Relaxed surfaces of Pt8Ag (P-31m)

Miller indices refer to the conventional cell with roughly a = 4.9 Å, c = 6.9 Å. A slab's termination, or an adsorbate's site, needn't be the most stable one. Unless it was free, the lattice is the bulk crystal's, which may come from another functional.

A (0001) slab (2 Ag and 16 Pt atoms), relaxed in RPBE:
18
Lattice="4.905 0 0 -2.4525 4.2478 0 0 0 25.9816" pbc="T T F"
Pt 3.229 0 7.202
Pt 0.838 1.451 7.202
Pt -1.615 2.797 7.202
Ag 0 0 9.492
Pt 2.452 1.416 9.556
Pt 0 2.832 9.556
Pt 1.631 0 11.836
Pt -0.816 1.413 11.836
Pt 1.637 2.835 11.836
Pt 3.274 0 14.146
Pt 0.816 1.413 14.146
Pt -1.637 2.835 14.146
Pt 2.452 1.416 16.426
Pt 0 2.832 16.426
Ag 0 0 16.489
Pt 1.676 0 18.78
Pt -0.838 1.451 18.78
Pt 1.615 2.797 18.78

A (0001) slab with O added as an adsorbate (6 Ag, 1 O and 48 Pt atoms), relaxed in RPBE with the first 27 atoms held:
55
Lattice="0 8.4956 0 -7.3574 4.2478 0 0 0 25.9816" pbc="T T F"
Pt -1.615 2.797 5.952
Pt -4.128 4.248 5.952
Pt -6.52 5.699 5.952
Pt -1.615 5.699 5.952
Pt -4.067 7.045 5.952
Pt -6.581 8.496 5.952
Pt -1.676 8.496 5.952
Pt -4.067 9.947 5.952
Pt -6.52 11.292 5.952
Ag 0 0 8.242
Ag -2.452 4.248 8.242
Ag -4.905 8.496 8.242
Pt -2.452 1.416 8.306
Pt -4.905 2.832 8.306
Pt 0 2.832 8.306
Pt -4.905 5.664 8.306
Pt 0 5.664 8.306
Pt -2.452 7.08 8.306
Pt -0.816 1.413 10.586
Pt -3.268 2.835 10.586
Pt -5.726 4.248 10.586
Pt -0.821 4.248 10.586
Pt -3.268 5.661 10.586
Pt -5.721 7.083 10.586
Pt -0.816 7.083 10.586
Pt -3.274 8.496 10.586
Pt -5.721 9.908 10.586
Pt -1.642 2.832 12.911
Pt -4.086 4.248 12.915
Pt -6.543 5.662 12.895
Pt -1.642 5.664 12.911
Pt -4.081 7.082 12.895
Pt -6.54 8.496 12.887
Pt -1.635 8.496 12.91
Pt -4.081 9.909 12.895
Pt -6.543 11.329 12.895
Pt -2.459 1.428 15.223
Pt -4.903 2.838 15.195
Pt 0 2.832 15.176
Ag -7.344 4.248 15.249
Pt -4.903 5.657 15.195
Pt 0 5.663 15.176
Pt -2.459 7.067 15.223
Ag -4.902 8.496 15.211
Ag -2.462 4.248 15.278
Pt -0.737 4.248 17.52
Pt -5.733 7.071 17.506
Pt -3.22 8.496 17.518
Pt -5.733 9.92 17.506
Pt -0.801 1.427 17.552
Pt -3.219 2.707 17.602
Pt -3.219 5.789 17.602
Pt -0.801 7.069 17.552
Pt -5.836 4.248 17.706
O -4.001 4.248 18.666

A (0001) slab with OH added as an adsorbate (6 Ag, 1 H, 1 O and 48 Pt atoms), relaxed in RPBE with the first 27 atoms held:
56
Lattice="0 8.4956 0 -7.3574 4.2478 0 0 0 25.9816" pbc="T T F"
Pt -1.615 2.797 5.952
Pt -4.128 4.248 5.952
Pt -6.52 5.699 5.952
Pt -1.615 5.699 5.952
Pt -4.067 7.045 5.952
Pt -6.581 8.496 5.952
Pt -1.676 8.496 5.952
Pt -4.067 9.947 5.952
Pt -6.52 11.292 5.952
Ag 0 0 8.242
Ag -2.452 4.248 8.242
Ag -4.905 8.496 8.242
Pt -2.452 1.416 8.306
Pt -4.905 2.832 8.306
Pt 0 2.832 8.306
Pt -4.905 5.664 8.306
Pt 0 5.664 8.306
Pt -2.452 7.08 8.306
Pt -0.816 1.413 10.586
Pt -3.268 2.835 10.586
Pt -5.726 4.248 10.586
Pt -0.821 4.248 10.586
Pt -3.268 5.661 10.586
Pt -5.721 7.083 10.586
Pt -0.816 7.083 10.586
Pt -3.274 8.496 10.586
Pt -5.721 9.908 10.586
Pt -1.634 2.833 12.908
Pt -4.091 4.248 12.898
Pt -6.554 5.673 12.914
Pt -1.634 5.663 12.908
Pt -4.1 7.082 12.881
Pt -6.573 8.496 12.922
Pt -1.632 8.496 12.905
Pt -4.1 9.909 12.881
Pt -6.554 11.318 12.914
Pt -2.431 1.414 15.173
Pt -4.871 2.821 15.169
Ag -2.428 4.248 15.238
Pt -4.871 5.675 15.169
Pt -2.431 7.081 15.173
Ag -4.923 8.496 15.191
Pt -0.006 2.797 15.289
Ag -7.33 4.248 15.269
Pt -0.006 5.699 15.289
Pt -3.213 8.496 17.44
Pt -3.133 2.789 17.539
Pt -5.468 4.248 17.484
Pt -3.133 5.707 17.539
Pt -5.58 7.059 17.547
Pt -5.58 9.932 17.547
Pt -0.646 1.469 17.627
Pt -0.676 4.248 17.552
Pt -0.646 7.026 17.627
O -0.697 8.496 19.217
H -1.615 8.496 19.559

A (0001) slab with OH added as an adsorbate (6 Ag, 1 H, 1 O and 48 Pt atoms), relaxed in RPBE with the first 27 atoms held:
56
Lattice="0 8.4956 0 -7.3574 4.2478 0 0 0 25.9816" pbc="T T F"
Pt -1.615 2.797 5.952
Pt -4.128 4.248 5.952
Pt -6.52 5.699 5.952
Pt -1.615 5.699 5.952
Pt -4.067 7.045 5.952
Pt -6.581 8.496 5.952
Pt -1.676 8.496 5.952
Pt -4.067 9.947 5.952
Pt -6.52 11.292 5.952
Ag 0 0 8.242
Ag -2.452 4.248 8.242
Ag -4.905 8.496 8.242
Pt -2.452 1.416 8.306
Pt -4.905 2.832 8.306
Pt 0 2.832 8.306
Pt -4.905 5.664 8.306
Pt 0 5.664 8.306
Pt -2.452 7.08 8.306
Pt -0.816 1.413 10.586
Pt -3.268 2.835 10.586
Pt -5.726 4.248 10.586
Pt -0.821 4.248 10.586
Pt -3.268 5.661 10.586
Pt -5.721 7.083 10.586
Pt -0.816 7.083 10.586
Pt -3.274 8.496 10.586
Pt -5.721 9.908 10.586
Pt -1.629 2.818 12.921
Pt -4.084 4.24 12.897
Pt -6.544 5.66 12.914
Pt -1.632 5.654 12.898
Pt -4.086 7.074 12.895
Pt -6.542 8.484 12.895
Pt -1.632 8.495 12.914
Pt -4.077 9.906 12.896
Pt -6.541 11.325 12.898
Pt -2.425 1.404 15.248
Pt -0.011 2.799 15.247
Ag -2.452 4.239 15.232
Pt -4.902 5.655 15.18
Pt -2.451 7.071 15.18
Ag -4.906 8.488 15.214
Pt -7.353 9.893 15.172
Pt -4.896 11.311 15.171
Ag -7.352 12.728 15.264
Pt -3.306 2.802 17.525
Pt -5.656 4.225 17.516
Pt -0.781 4.257 17.522
Pt -3.284 5.678 17.528
Pt -0.84 7.006 17.516
Pt -5.711 7.051 17.516
Pt -3.262 8.467 17.515
Pt -5.742 9.935 17.519
Pt -0.852 1.464 17.638
O -0.718 1.21 19.611
H -1.183 1.97 20.011

A (2-1-11) slab (4 Ag and 32 Pt atoms), relaxed in RPBE:
36
Lattice="8.5076 0 0 4.2657 7.3609 0 0 0 21.3554" pbc="T T F"
Ag 11.364 6.549 6.863
Pt 2.827 1.629 7.242
Pt 5.669 1.675 7.197
Pt 4.292 4.065 7.197
Pt 7.068 4.073 7.231
Pt 8.534 1.671 7.265
Pt 9.937 4.057 7.266
Pt 5.725 6.546 7.265
Pt 8.493 6.564 7.266
Pt 11.368 4.939 9.441
Pt 9.973 7.36 9.441
Pt 7.101 2.458 9.541
Pt 5.687 4.911 9.541
Pt 8.524 4.912 9.518
Pt 12.761 7.354 9.47
Pt 2.857 0.017 9.619
Pt 1.447 2.463 9.619
Ag 4.262 2.456 9.561
Pt 7.088 0.812 11.737
Pt 4.257 5.726 11.737
Pt 5.687 3.277 11.837
Pt 8.524 3.278 11.815
Pt 7.11 5.732 11.815
Ag 9.949 5.733 11.794
Pt 1.45 0.836 11.885
Pt 4.238 0.83 11.915
Pt 2.843 3.251 11.915
Pt 5.718 1.626 14.089
Pt 8.486 1.644 14.09
Pt 4.274 4.132 14.089
Pt 7.144 4.117 14.124
Pt 5.677 6.518 14.09
Pt 11.384 6.56 14.113
Pt 9.92 4.125 14.159
Pt 8.543 6.514 14.159
Ag 2.847 1.641 14.492

A (2-1-11) slab with O added as an adsorbate (4 Ag, 1 O and 32 Pt atoms), relaxed in RPBE with the first 18 atoms held:
37
Lattice="-4.2418 7.3609 0 -8.5076 0 0 0 0 21.3554" pbc="T T F"
Ag -5.651 6.549 5.613
Pt -2.839 1.675 5.947
Pt -4.216 4.065 5.947
Pt -5.68 1.629 5.992
Pt -8.481 1.671 6.015
Pt -9.948 4.073 5.981
Pt -7.078 4.057 6.016
Pt -11.29 6.546 6.015
Pt -8.522 6.564 6.016
Pt -5.647 4.939 8.191
Pt -7.042 7.36 8.191
Pt -4.254 7.354 8.22
Pt -9.914 2.458 8.291
Ag -4.245 2.456 8.311
Pt -11.328 4.911 8.291
Pt -8.491 4.912 8.268
Pt -5.651 0.017 8.369
Pt -7.061 2.463 8.369
Pt -1.431 0.806 10.485
Pt -4.262 5.718 10.485
Pt -7.058 0.835 10.634
Pt -8.496 3.276 10.562
Pt -2.807 3.285 10.613
Pt -9.909 5.728 10.562
Ag -7.079 5.726 10.555
Pt -4.279 0.813 10.694
Pt -5.684 3.251 10.694
Pt -8.54 1.609 12.819
Pt -11.374 6.527 12.818
Pt -5.612 6.572 12.837
Pt -2.816 1.63 12.855
Pt -9.974 4.058 12.926
Pt -7.021 4.078 12.932
Pt -4.244 4.108 12.855
Pt -8.476 6.603 12.932
Ag -5.683 1.628 13.3
O -8.506 4.904 14.091

A (2-1-11) slab with O added as an adsorbate (4 Ag, 1 O and 32 Pt atoms), relaxed in RPBE with the first 18 atoms held:
37
Lattice="-4.2418 7.3609 0 -8.5076 0 0 0 0 21.3554" pbc="T T F"
Ag -5.651 6.549 5.613
Pt -2.839 1.675 5.947
Pt -4.216 4.065 5.947
Pt -5.68 1.629 5.992
Pt -8.481 1.671 6.015
Pt -9.948 4.073 5.981
Pt -7.078 4.057 6.016
Pt -11.29 6.546 6.015
Pt -8.522 6.564 6.016
Pt -5.647 4.939 8.191
Pt -7.042 7.36 8.191
Pt -4.254 7.354 8.22
Pt -9.914 2.458 8.291
Ag -4.245 2.456 8.311
Pt -11.328 4.911 8.291
Pt -8.491 4.912 8.268
Pt -5.651 0.017 8.369
Pt -7.061 2.463 8.369
Pt -1.462 0.816 10.518
Pt -8.499 3.271 10.548
Pt -9.915 5.728 10.548
Ag -7.081 5.724 10.531
Pt -4.269 5.686 10.518
Pt -7.06 0.834 10.623
Pt -2.839 3.267 10.598
Pt -4.273 0.832 10.689
Pt -5.664 3.246 10.689
Pt -8.541 1.628 12.82
Pt -9.853 4.127 12.828
Pt -11.358 6.515 12.82
Pt -5.648 6.551 12.835
Pt -2.739 1.56 12.947
Pt -7.118 4.11 12.888
Pt -4.266 4.209 12.947
Pt -8.496 6.502 12.888
Ag -5.804 1.558 13.328
O -3.937 2.634 14.126

A (2-1-11) slab with OH added as an adsorbate (4 Ag, 1 H, 1 O and 32 Pt atoms), relaxed in RPBE with the first 18 atoms held:
38
Lattice="-4.2418 7.3609 0 -8.5076 0 0 0 0 21.3554" pbc="T T F"
Ag -5.651 6.549 5.613
Pt -2.839 1.675 5.947
Pt -4.216 4.065 5.947
Pt -5.68 1.629 5.992
Pt -8.481 1.671 6.015
Pt -9.948 4.073 5.981
Pt -7.078 4.057 6.016
Pt -11.29 6.546 6.015
Pt -8.522 6.564 6.016
Pt -5.647 4.939 8.191
Pt -7.042 7.36 8.191
Pt -4.254 7.354 8.22
Pt -9.914 2.458 8.291
Ag -4.245 2.456 8.311
Pt -11.328 4.911 8.291
Pt -8.491 4.912 8.268
Pt -5.651 0.017 8.369
Pt -7.061 2.463 8.369
Pt -1.416 0.811 10.48
Ag -7.068 5.738 10.533
Pt -4.252 5.694 10.545
Pt -7.06 0.849 10.628
Pt -8.496 3.286 10.55
Pt -2.83 3.281 10.599
Pt -9.907 5.737 10.557
Pt -4.274 0.836 10.655
Pt -5.65 3.263 10.695
Pt -2.783 1.625 12.823
Pt -8.526 1.664 12.841
Pt -11.331 6.56 12.824
Pt -5.652 6.599 12.841
Pt -9.87 4.128 12.852
Pt -7.126 4.13 12.878
Pt -8.482 6.535 12.892
Pt -4.255 4.157 12.956
Ag -5.669 1.642 13.25
O -4.288 4.029 14.956
H -3.434 3.638 15.221
